Relaxed surfaces of BeZn3Te4 (Pmn21)

Miller indices refer to the conventional cell with roughly a = 8.4 Å, b = 7.3 Å, c = 6.9 Å. A slab's termination, or an adsorbate's site, needn't be the most stable one. Unless it was free, the lattice is the bulk crystal's, which may come from another functional.

A (100) slab (4 Be, 16 Te and 12 Zn atoms), relaxed in r2SCAN+rVV10 with the first 16 atoms held:
32
Lattice="6.9401 0 0 0 7.2824 0 0 0 29.0754" pbc="T T F"
Be 0.003 1.229 11.335
Te 4.487 1.25 11.335
Zn 3.465 6.11 11.335
Te 0.829 6.212 11.335
Te 0.824 2.38 13.338
Zn 3.455 2.41 13.445
Zn 6.925 4.873 13.429
Te 4.294 4.902 13.536
Te 4.3 1.071 15.539
Zn 6.935 1.173 15.539
Te 1.017 6.032 15.539
Be 3.473 6.053 15.539
Te 4.294 4.902 17.543
Zn 3.455 2.41 17.634
Zn 6.925 4.873 17.65
Te 0.824 2.38 17.741
Te 4.241 1.137 6.947
Te 1.013 5.944 6.947
Zn 6.675 0.766 7.66
Be 3.217 6.415 7.664
Zn 3.479 2.343 9.146
Te 4.306 4.881 9.141
Zn 0.031 4.934 9.151
Te 0.834 2.403 9.357
Te 4.479 1.234 19.754
Be 0.013 1.27 19.787
Zn 3.481 6.063 19.795
Te 0.83 6.223 19.753
Zn 3.188 2.832 21.329
Zn 6.616 4.522 21.337
Te 0.757 2.266 21.877
Te 4.227 5.036 22.086

A (110) slab (4 Be, 16 Te and 12 Zn atoms), relaxed in r2SCAN+rVV10:
32
Lattice="6.9401 0 0 0 11.1243 0 0 0 24.2903" pbc="T T F"
Te 0.818 10.543 7.029
Te 4.294 7.729 7.548
Zn 3.213 10.039 7.751
Zn 6.707 8.439 8.017
Te 0.776 3.116 8.31
Be 0.137 0.847 8.898
Te 4.561 0.829 8.901
Zn 3.191 3.012 9.022
Te 1.072 7.076 9.793
Be 3.542 7.159 9.793
Zn 0.077 4.658 10.275
Te 4.369 4.892 10.328
Te 0.9 0.043 11.111
Zn 3.545 11.119 11.22
Te 4.365 8.647 11.574
Zn 0.072 8.695 11.611
Zn 3.542 4.018 12.68
Te 0.895 4.066 12.716
Zn 0.075 1.594 13.07
Te 4.37 1.546 13.18
Te 0.899 7.821 13.963
Zn 3.547 8.055 14.015
Be 0.072 5.555 14.498
Te 4.542 5.637 14.497
Zn 6.661 9.701 15.268
Be 3.608 0.742 15.392
Te 1.091 0.76 15.389
Te 4.246 9.597 15.98
Zn 3.237 4.274 16.273
Zn 6.683 2.674 16.539
Te 0.823 4.984 16.742
Te 4.288 2.17 17.261

A (010) slab (4 Be, 16 Te and 12 Zn atoms), relaxed in r2SCAN+rVV10:
32
Lattice="6.9401 0 0 0 8.4093 0 0 0 26.362" pbc="T T F"
Te 4.21 2.201 6.949
Te 4.21 6.209 6.949
Zn 6.593 2.115 7.734
Zn 6.593 6.294 7.734
Be 3.592 4.205 8.223
Zn 3.623 0 8.271
Te 1.069 4.205 8.268
Te 0.914 0 8.507
Te 4.345 4.205 10.573
Zn 0.04 4.205 10.732
Be 0.054 0 10.816
Te 4.539 0 10.761
Te 0.882 2.01 11.943
Zn 3.517 2.111 11.921
Zn 3.517 6.299 11.921
Te 0.882 6.4 11.943
Zn 0.047 2.094 14.441
Te 4.352 2.195 14.419
Te 4.352 6.214 14.419
Zn 0.047 6.315 14.441
Be 3.524 4.205 15.546
Zn 3.51 0 15.63
Te 1.069 4.205 15.601
Te 0.875 0 15.789
Te 4.384 4.205 17.855
Be 0.121 0 18.139
Te 4.539 0 18.095
Zn 0.153 4.205 18.091
Zn 3.123 2.09 18.628
Zn 3.123 6.32 18.628
Te 0.74 2.004 19.413
Te 0.74 6.405 19.413

A (120) slab (8 Be, 32 Te and 24 Zn atoms), relaxed in r2SCAN+rVV10:
64
Lattice="6.9401 0 0 0 18.3275 0 0 0 27.04" pbc="T T F"
Te 4.505 15.862 6.975
Te 0.801 18.277 7.254
Be 6.706 16.213 7.723
Te 4.281 4.641 7.868
Zn 3.249 17.884 7.886
Te 0.818 7.475 8.202
Te 4.241 11.919 8.446
Zn 6.694 5.174 8.538
Zn 3.228 6.8 8.763
Zn 3.624 14.399 8.967
Te 0.911 14.525 8.972
Zn 6.608 12.256 9.266
Zn 0.051 0.925 9.562
Te 4.35 1.083 9.663
Be 3.532 3.41 9.831
Te 1.058 3.353 9.852
Be 0.058 8.192 10.401
Te 4.524 8.255 10.484
Zn 3.526 10.713 10.625
Te 0.875 10.5 10.746
Zn 0.046 15.46 11.32
Te 4.352 15.347 11.35
Zn 3.528 17.846 11.634
Te 0.888 17.915 11.691
Te 4.349 4.301 11.977
Zn 0.052 4.312 12.102
Te 0.875 6.828 12.296
Zn 3.515 6.765 12.412
Te 4.344 11.682 12.95
Zn 0.037 11.565 13.016
Te 1.08 13.969 13.202
Be 3.54 13.98 13.222
Be 0.07 0.489 13.818
Te 4.55 0.501 13.838
Zn 3.507 2.904 14.024
Te 0.874 2.787 14.09
Zn 0.045 7.704 14.628
Te 4.345 7.641 14.744
Zn 3.522 10.157 14.938
Te 0.879 10.168 15.063
Te 4.358 14.881 15.349
Zn 0.058 14.951 15.406
Zn 3.516 17.337 15.72
Te 0.882 17.449 15.69
Te 4.345 3.969 16.294
Zn 0.056 3.756 16.415
Te 1.054 6.214 16.556
Be 3.528 6.277 16.639
Be 0.062 11.059 17.209
Te 4.528 11.117 17.188
Te 0.88 13.386 17.377
Zn 3.521 13.544 17.478
Zn 3.138 2.213 17.774
Zn 0.154 0.071 18.073
Te 4.381 18.271 18.068
Zn 6.698 7.669 18.277
Zn 3.224 9.295 18.502
Te 0.771 2.55 18.594
Te 4.288 6.994 18.838
Te 0.811 9.828 19.172
Zn 6.719 14.913 19.154
Be 3.236 16.583 19.317
Te 4.271 14.519 19.786
Te 1.035 16.934 20.065
